Relaxed structures: Pm-3m TiRe(100) on Fm-3m Cu(100)

5 cells of TiRe(100) on 8 of Cu(100), with [02-1] along [001]; the film is strained by +3.1% and +3.1% in the plane and −3.1% along its normal. The learned potential PET-MAD placed the film on the substrate, for up to three pairs of terminations. DFT then relaxed up to 6 Å on each side of the interface, with the rest of the substrate held and the rest of the film rigid, and the same atoms of each slab alone.

The interface (56 Cu, 20 Re and 20 Ti atoms), relaxed in r2SCAN+rVV10:
96
Lattice="5.0479 5.0479 0 -5.0479 5.0479 0 0 0 36" pbc="T T F"
Cu 0 2.523 6.503
Cu -2.524 5.047 6.503
Cu 0 5.047 6.503
Cu 2.524 5.047 6.503
Cu -2.524 7.571 6.503
Cu 0 7.571 6.503
Cu 2.524 7.571 6.503
Cu 0 10.095 6.503
Cu 1.261 1.261 8.221
Cu -1.263 3.784 8.221
Cu 1.261 3.784 8.221
Cu 3.785 3.785 8.221
Cu -1.263 6.308 8.221
Cu 1.261 6.308 8.221
Cu 3.785 6.308 8.221
Cu 1.261 8.832 8.221
Cu 0.001 0.001 9.999
Cu -2.523 2.525 9.999
Cu 0.001 2.525 9.999
Cu 2.525 2.525 9.999
Cu -2.523 5.049 9.999
Cu 0.001 5.049 9.999
Cu 2.525 5.049 9.999
Cu 0.001 7.573 9.999
Cu -1.262 1.262 11.753
Cu 1.262 1.262 11.753
Cu -3.786 3.786 11.753
Cu -1.262 3.786 11.753
Cu 1.262 3.786 11.753
Cu 3.786 3.786 11.753
Cu -1.262 6.31 11.753
Cu 1.262 6.31 11.753
Cu 0.012 2.536 13.518
Cu -0.01 5.04 13.514
Cu 2.526 5.02 13.504
Cu -2.527 5.058 13.505
Cu -2.509 7.563 13.521
Cu -0.004 7.555 13.514
Cu 2.509 7.576 13.508
Cu 0.014 10.079 13.503
Cu 3.794 6.283 15.173
Cu -1.309 3.822 15.267
Cu 1.292 3.774 15.279
Cu -3.746 6.291 15.297
Cu -1.268 6.295 15.348
Cu 1.233 6.277 15.262
Cu -1.211 8.79 15.311
Cu 1.243 8.837 15.302
Cu -0.118 2.476 16.856
Cu 2.681 5.107 16.929
Cu 2.416 7.519 16.999
Cu 0.072 4.946 17.137
Cu 0.019 7.49 17.119
Cu 2.467 2.562 17.189
Cu -2.519 5.019 17.161
Cu -4.906 5.098 17.179
Re -1.558 3.375 19.007
Re -0.953 8.882 19.036
Re 1.741 4.634 19.14
Re -1.228 6.176 19.063
Re 0.711 2.34 19.158
Ti -3.311 5.075 20.463
Ti 3.752 6.081 20.544
Ti 0.771 7.094 20.487
Ti 2.724 2.93 20.839
Ti -0.238 4.179 20.85
Re -2.295 3.057 22.007
Re -0.249 9.103 22.01
Re 0.707 1.978 22.101
Re 1.786 5.12 22.104
Re -1.272 6.084 22.136
Ti -3.304 5.04 23.589
Ti 3.776 6.074 23.592
Ti 0.761 7.113 23.593
Ti 2.776 3.05 23.666
Ti -0.271 4.055 23.668
Re 0.752 2.037 25.122
Re -2.277 3.046 25.122
Re 1.762 5.065 25.122
Re -1.267 6.075 25.122
Re -0.258 9.104 25.122
Ti 2.773 3.049 26.597
Ti -0.255 4.059 26.597
Ti -3.284 5.069 26.597
Ti 3.783 6.078 26.597
Ti 0.754 7.088 26.597
Re 0.751 2.036 28.23
Re -2.278 3.046 28.23
Re 1.76 5.065 28.23
Re -1.268 6.074 28.23
Re -0.259 9.103 28.23
Ti 2.772 3.044 29.53
Ti -0.256 4.054 29.53
Ti -3.285 5.063 29.53
Ti 3.782 6.073 29.53
Ti 0.753 7.083 29.53

The strained slab of Pm-3m TiRe(100) alone (20 Re and 20 Ti atoms), relaxed in r2SCAN+rVV10:
40
Lattice="5.0479 5.0479 0 -5.0479 5.0479 0 0 0 24" pbc="T T F"
Re -1.713 3.003 6.846
Re -0.833 8.688 6.841
Re 0.793 2.361 6.905
Re 1.83 4.604 6.894
Re -1.381 6.24 6.915
Ti -3.261 4.998 8.281
Ti 3.795 6.005 8.297
Ti 0.781 7.008 8.261
Ti -0.255 4.1 8.448
Ti 2.719 2.928 8.583
Re -2.262 2.994 9.778
Re 1.782 5.049 9.836
Re -0.223 9.028 9.768
Re 0.719 1.949 9.851
Re -1.262 6.022 9.87
Ti 3.79 6.02 11.338
Ti 0.775 7.053 11.339
Ti 2.785 3 11.412
Ti -0.256 4.013 11.38
Ti -3.281 4.994 11.352
Re 0.765 1.984 12.866
Re -2.264 2.994 12.866
Re 1.774 5.013 12.866
Re -1.254 6.022 12.866
Re -0.245 9.051 12.866
Ti 2.786 2.997 14.341
Ti -0.243 4.006 14.341
Ti -3.271 5.016 14.341
Ti 3.796 6.026 14.341
Ti 0.767 7.035 14.341
Re 0.763 1.984 15.974
Re -2.265 2.993 15.974
Re 1.773 5.012 15.974
Re -1.256 6.022 15.974
Re -0.246 9.05 15.974
Ti 2.785 2.992 17.274
Ti -0.244 4.001 17.274
Ti -3.272 5.011 17.274
Ti 3.794 6.02 17.274
Ti 0.766 7.03 17.274

The interface (56 Cu, 20 Re and 20 Ti atoms), relaxed in r2SCAN+rVV10:
96
Lattice="5.0479 5.0479 0 -5.0479 5.0479 0 0 0 35.84" pbc="T T F"
Cu 0 2.523 6.507
Cu -2.524 5.047 6.507
Cu 0 5.047 6.507
Cu 2.524 5.047 6.507
Cu -2.524 7.571 6.507
Cu 0 7.571 6.507
Cu 2.524 7.571 6.507
Cu 0 10.095 6.507
Cu 1.261 1.261 8.225
Cu -1.263 3.784 8.225
Cu 1.261 3.784 8.225
Cu 3.785 3.785 8.225
Cu -1.263 6.308 8.225
Cu 1.261 6.308 8.225
Cu 3.785 6.308 8.225
Cu 1.261 8.832 8.225
Cu 0.001 0.001 10.003
Cu -2.523 2.525 10.003
Cu 0.001 2.525 10.003
Cu 2.525 2.525 10.003
Cu -2.523 5.049 10.003
Cu 0.001 5.049 10.003
Cu 2.525 5.049 10.003
Cu 0.001 7.573 10.003
Cu -1.262 1.262 11.757
Cu 1.262 1.262 11.757
Cu -3.786 3.786 11.757
Cu -1.262 3.786 11.757
Cu 1.262 3.786 11.757
Cu 3.786 3.786 11.757
Cu -1.262 6.31 11.757
Cu 1.262 6.31 11.757
Cu -2.497 2.533 13.512
Cu -0.007 2.545 13.505
Cu -2.515 5.021 13.508
Cu -0.021 5.04 13.501
Cu -5.012 5.067 13.54
Cu 2.51 5.081 13.546
Cu 0.021 7.54 13.544
Cu 2.493 2.505 13.552
Cu -1.243 8.842 15.129
Cu -1.186 1.461 15.31
Cu -3.591 3.723 15.311
Cu 1.071 3.849 15.286
Cu -1.313 6.121 15.287
Cu 1.276 6.313 15.344
Cu -3.78 6.283 15.351
Cu -1.251 3.791 16.135
Cu 2.421 2.753 16.811
Cu 2.767 5.157 16.84
Cu -0.217 7.457 16.844
Cu 0.107 9.855 16.874
Cu -0.079 2.048 17.537
Cu 0.532 4.872 17.539
Cu -2.189 5.596 17.593
Cu 2.053 7.778 17.576
Ti 1.89 2.833 19.196
Ti -1.164 3.791 19.16
Ti -4.18 4.79 19.198
Ti 2.926 5.815 19.193
Ti -0.166 6.84 19.205
Re -0.126 1.792 20.547
Re 0.865 4.824 20.548
Re -2.168 5.819 20.551
Re 1.887 7.83 20.551
Re -1.144 8.856 20.601
Ti 1.874 2.796 22.112
Ti -1.145 3.804 22.103
Ti -4.164 4.815 22.114
Ti 2.893 5.832 22.113
Ti -0.136 6.823 22.114
Re -0.136 1.785 23.622
Re 0.872 4.814 23.621
Re -2.157 5.822 23.622
Re 1.883 7.841 23.623
Re -1.146 8.851 23.627
Ti 1.881 2.793 25.097
Ti -1.148 3.803 25.097
Ti -4.177 4.812 25.097
Ti 2.89 5.822 25.097
Ti -0.139 6.832 25.097
Re -0.137 1.785 26.607
Re 0.872 4.814 26.607
Re -2.156 5.824 26.607
Re 1.882 7.843 26.607
Re -1.147 8.852 26.607
Ti 1.885 2.796 28.124
Ti -1.144 3.805 28.124
Ti -4.172 4.815 28.124
Ti 2.895 5.825 28.124
Ti -0.134 6.834 28.124
Re -0.134 1.786 29.351
Re 0.876 4.815 29.351
Re -2.153 5.824 29.351
Re 1.885 7.843 29.351
Re -1.143 8.853 29.351

The strained slab of Pm-3m TiRe(100) alone (20 Re and 20 Ti atoms), relaxed in r2SCAN+rVV10:
40
Lattice="5.0479 5.0479 0 -5.0479 5.0479 0 0 0 24" pbc="T T F"
Ti 1.892 2.792 6.957
Ti -1.137 3.801 6.957
Ti -4.165 4.811 6.957
Ti 2.902 5.82 6.957
Ti -0.127 6.83 6.957
Re -0.127 1.782 8.251
Re 0.882 4.811 8.251
Re -2.147 5.821 8.251
Re 1.892 7.84 8.251
Re -1.137 8.85 8.251
Ti 1.891 2.793 9.858
Ti -1.137 3.802 9.858
Ti -4.166 4.812 9.858
Ti 2.901 5.822 9.858
Ti -0.128 6.831 9.858
Re -0.128 1.783 11.34
Re 0.882 4.812 11.34
Re -2.147 5.821 11.34
Re 1.891 7.841 11.34
Re -1.137 8.85 11.34
Ti 1.891 2.792 12.829
Ti -1.138 3.802 12.829
Ti -4.166 4.812 12.829
Ti 2.901 5.821 12.829
Ti -0.128 6.831 12.829
Re -0.126 1.785 14.339
Re 0.883 4.813 14.339
Re -2.146 5.823 14.339
Re 1.893 7.842 14.339
Re -1.136 8.852 14.339
Ti 1.896 2.795 15.857
Ti -1.133 3.805 15.857
Ti -4.162 4.814 15.857
Ti 2.905 5.824 15.857
Ti -0.123 6.833 15.857
Re -0.123 1.785 17.084
Re 0.886 4.814 17.084
Re -2.142 5.824 17.084
Re 1.896 7.843 17.084
Re -1.133 8.852 17.084
